Relaxed crystal structures

SmCo2Si2 (I4/mmm), relaxed in PBEsol:
{"group": "I4/mmm", "cell": {"a": 3.866, "c": 9.798}, "sites": [["Sm", "2a", 0, 0, 0], ["Co", "4d", 0, 0.5, 0.25], ["Si", "4e", 0, 0, 0.369]]}

Co2ZnSi (P4/mmm), relaxed in PBEsol:
{"group": "P4/mmm", "cell": {"a": 2.692, "c": 5.954}, "sites": [["Co", "2g", 0, 0, 0.2768], ["Zn", "1c", 0.5, 0.5, 0], ["Si", "1d", 0.5, 0.5, 0.5]]}

Co2ZnSi (Fm-3m), relaxed in PBEsol:
{"group": "Fm-3m", "cell": {"a": 5.551}, "sites": [["Co", "8c", 0.25, 0.25, 0.25], ["Zn", "4b", 0.5, 0.5, 0.5], ["Si", "4a", 0, 0, 0]]}
